Relaxed surfaces of ZrTa2N4 (Cmcm)

Miller indices refer to the conventional cell with roughly a = 3.1 Å, b = 10.1 Å, c = 10.3 Å. A slab's termination, or an adsorbate's site, needn't be the most stable one. Unless it was free, the lattice is the bulk crystal's, which may come from another functional.

A (023) slab with CO added as an adsorbate (1 C, 48 N, 1 O, 24 Ta and 12 Zr atoms), relaxed in RPBE with the first 49 atoms held:
86
Lattice="6.103 0 0 1.5257 18.4364 0 0 0 23.5784" pbc="T T F"
N 1.526 15.243 6.543
N 3.054 18.102 6.699
N 6.1 18.102 6.699
N 3.053 2.477 6.849
N 6.101 2.485 6.829
N 3.048 5.522 7.176
N 6.106 5.526 7.174
N 3.052 8.414 7.51
N 6.101 8.416 7.515
Ta 3.052 0.713 7.616
Ta 6.103 0.729 7.584
Zr 1.528 3.769 7.643
Zr 4.574 3.775 7.641
Zr 1.526 13.404 7.588
Ta 2.985 16.297 7.552
Ta 6.169 16.296 7.554
Ta 1.526 6.856 7.655
Ta 4.577 6.871 7.668
N 2.982 11.413 7.789
N 6.167 11.406 7.803
Ta 1.528 9.92 7.962
Ta 4.571 9.884 7.991
Zr 4.576 12.84 8.345
N 3.033 14.398 8.658
N 6.12 14.397 8.658
N 1.526 17.055 8.864
N 4.577 17.057 8.884
N 1.526 1.276 9.109
N 4.577 1.276 9.109
N 3.051 3.869 9.383
N 6.103 3.869 9.383
N 1.526 6.623 9.613
N 4.577 6.623 9.613
N 1.526 9.599 9.993
N 4.577 9.599 9.993
Ta 3.051 11.094 10.421
Ta 6.103 11.094 10.421
Ta 3.051 1.935 10.461
Ta 6.103 1.935 10.461
Zr 3.051 7.981 10.537
Zr 6.103 7.981 10.537
N 1.526 12.593 10.539
N 4.577 12.593 10.539
Zr 3.051 17.205 10.541
Zr 6.103 17.205 10.541
Ta 1.526 4.814 10.618
Ta 4.577 4.814 10.618
Ta 3.051 14.092 10.658
Ta 6.103 14.092 10.658
N 1.539 15.585 11.144
N 4.552 15.6 11.144
N 3.054 0.106 11.53
N 6.099 0.105 11.525
N 1.516 2.856 11.663
N 4.572 2.86 11.654
N 3.034 5.499 11.931
N 6.087 5.525 11.928
N 1.525 8.063 12.193
N 4.521 8.152 12.238
N 2.95 10.796 12.378
N 6.208 10.782 12.365
Zr 4.63 12.107 13.038
N 3.073 13.818 13.113
Ta 4.698 15.237 13.123
Ta 1.495 15.255 13.137
Zr 3.027 3.019 13.42
Zr 6.071 3 13.432
Ta 1.428 6.097 13.519
Ta 4.526 6.129 13.509
Ta 2.815 8.871 13.504
N 6.222 13.668 13.471
Ta 1.524 18.312 13.466
Ta 4.577 18.311 13.469
N 3.067 16.735 13.57
N 6.113 16.767 13.625
Ta 5.829 9.198 13.693
Zr 1.631 11.79 13.654
N 1.525 1.214 13.921
N 4.576 1.239 13.914
N 1.491 4.278 14.207
N 4.554 4.297 14.185
N 2.979 7.058 14.405
N 6.035 7.101 14.372
N 1.491 9.929 14.552
C 4.525 10.375 14.638
O 3.823 11.473 14.954

A (023) slab with CO added as an adsorbate (1 C, 48 N, 1 O, 24 Ta and 12 Zr atoms), relaxed in RPBE with the first 49 atoms held:
86
Lattice="6.103 0 0 1.5257 18.4364 0 0 0 23.5784" pbc="T T F"
N 1.526 15.243 6.543
N 3.054 18.102 6.699
N 6.1 18.102 6.699
N 3.053 2.477 6.849
N 6.101 2.485 6.829
N 3.048 5.522 7.176
N 6.106 5.526 7.174
N 3.052 8.414 7.51
N 6.101 8.416 7.515
Ta 3.052 0.713 7.616
Ta 6.103 0.729 7.584
Zr 1.528 3.769 7.643
Zr 4.574 3.775 7.641
Zr 1.526 13.404 7.588
Ta 2.985 16.297 7.552
Ta 6.169 16.296 7.554
Ta 1.526 6.856 7.655
Ta 4.577 6.871 7.668
N 2.982 11.413 7.789
N 6.167 11.406 7.803
Ta 1.528 9.92 7.962
Ta 4.571 9.884 7.991
Zr 4.576 12.84 8.345
N 3.033 14.398 8.658
N 6.12 14.397 8.658
N 1.526 17.055 8.864
N 4.577 17.057 8.884
N 1.526 1.276 9.109
N 4.577 1.276 9.109
N 3.051 3.869 9.383
N 6.103 3.869 9.383
N 1.526 6.623 9.613
N 4.577 6.623 9.613
N 1.526 9.599 9.993
N 4.577 9.599 9.993
Ta 3.051 11.094 10.421
Ta 6.103 11.094 10.421
Ta 3.051 1.935 10.461
Ta 6.103 1.935 10.461
Zr 3.051 7.981 10.537
Zr 6.103 7.981 10.537
N 1.526 12.593 10.539
N 4.577 12.593 10.539
Zr 3.051 17.205 10.541
Zr 6.103 17.205 10.541
Ta 1.526 4.814 10.618
Ta 4.577 4.814 10.618
Ta 3.051 14.092 10.658
Ta 6.103 14.092 10.658
N 1.534 15.578 11.146
N 4.547 15.623 11.126
N 3.055 0.108 11.528
N 6.102 0.103 11.527
N 1.534 2.854 11.666
N 4.577 2.859 11.658
N 3.052 5.541 11.914
N 6.126 5.489 11.94
N 1.524 8.108 12.212
N 4.622 8.132 12.203
N 3.055 10.76 12.389
N 6.127 10.778 12.399
Zr 4.59 12.339 12.727
Ta 4.654 15.282 13.108
N 3.007 13.805 13.207
Ta 1.498 15.253 13.157
Zr 3.068 2.97 13.433
Zr 6.115 3.002 13.42
N 6.191 13.721 13.428
Ta 1.561 6.065 13.503
Ta 4.609 6.076 13.47
Ta 6.285 8.901 13.511
Zr 1.507 11.791 13.492
Ta 1.526 18.326 13.472
Ta 4.581 18.301 13.46
Ta 3.187 8.991 13.617
N 3.061 16.746 13.609
N 6.115 16.776 13.605
N 1.528 1.218 13.92
N 4.588 1.236 13.919
N 1.548 4.268 14.21
N 4.583 4.275 14.189
N 3.095 7.07 14.362
N 6.133 7.053 14.382
N 1.457 10.043 14.549
C 4.223 9.712 15.297
O 4.623 10.073 16.344

A (023) slab (48 N, 24 Ta and 12 Zr atoms), relaxed in RPBE with the first 49 atoms held:
84
Lattice="6.103 0 0 1.5257 18.4364 0 0 0 23.5784" pbc="T T F"
N 1.526 15.243 6.543
N 3.054 18.102 6.699
N 6.1 18.102 6.699
N 3.053 2.477 6.849
N 6.101 2.485 6.829
N 3.048 5.522 7.176
N 6.106 5.526 7.174
N 3.052 8.414 7.51
N 6.101 8.416 7.515
Ta 3.052 0.713 7.616
Ta 6.103 0.729 7.584
Zr 1.528 3.769 7.643
Zr 4.574 3.775 7.641
Zr 1.526 13.404 7.588
Ta 2.985 16.297 7.552
Ta 6.169 16.296 7.554
Ta 1.526 6.856 7.655
Ta 4.577 6.871 7.668
N 2.982 11.413 7.789
N 6.167 11.406 7.803
Ta 1.528 9.92 7.962
Ta 4.571 9.884 7.991
Zr 4.576 12.84 8.345
N 3.033 14.398 8.658
N 6.12 14.397 8.658
N 1.526 17.055 8.864
N 4.577 17.057 8.884
N 1.526 1.276 9.109
N 4.577 1.276 9.109
N 3.051 3.869 9.383
N 6.103 3.869 9.383
N 1.526 6.623 9.613
N 4.577 6.623 9.613
N 1.526 9.599 9.993
N 4.577 9.599 9.993
Ta 3.051 11.094 10.421
Ta 6.103 11.094 10.421
Ta 3.051 1.935 10.461
Ta 6.103 1.935 10.461
Zr 3.051 7.981 10.537
Zr 6.103 7.981 10.537
N 1.526 12.593 10.539
N 4.577 12.593 10.539
Zr 3.051 17.205 10.541
Zr 6.103 17.205 10.541
Ta 1.526 4.814 10.618
Ta 4.577 4.814 10.618
Ta 3.051 14.092 10.658
Ta 6.103 14.092 10.658
N 1.531 15.576 11.148
N 4.552 15.628 11.125
N 3.054 0.105 11.526
N 6.102 0.097 11.526
N 1.528 2.858 11.673
N 4.576 2.863 11.667
N 3.035 5.54 11.933
N 6.12 5.528 11.938
N 1.528 8.141 12.218
N 4.58 8.137 12.196
N 3.048 10.796 12.422
N 6.129 10.786 12.421
Zr 4.596 12.351 12.733
Ta 4.649 15.284 13.108
N 3.009 13.803 13.233
Ta 1.501 15.256 13.163
Zr 3.056 2.958 13.434
Zr 6.101 2.97 13.429
Ta 4.576 6.051 13.44
N 6.2 13.724 13.414
Ta 1.527 6.032 13.488
Ta 2.986 8.898 13.525
Ta 6.174 8.894 13.527
Zr 1.519 11.789 13.497
Ta 1.528 18.319 13.469
Ta 4.58 18.301 13.459
N 3.062 16.744 13.611
N 6.112 16.77 13.625
N 1.526 1.218 13.927
N 4.584 1.235 13.923
N 1.529 4.264 14.221
N 4.575 4.277 14.19
N 3.058 7.088 14.376
N 6.101 7.085 14.376
N 1.528 9.945 14.538
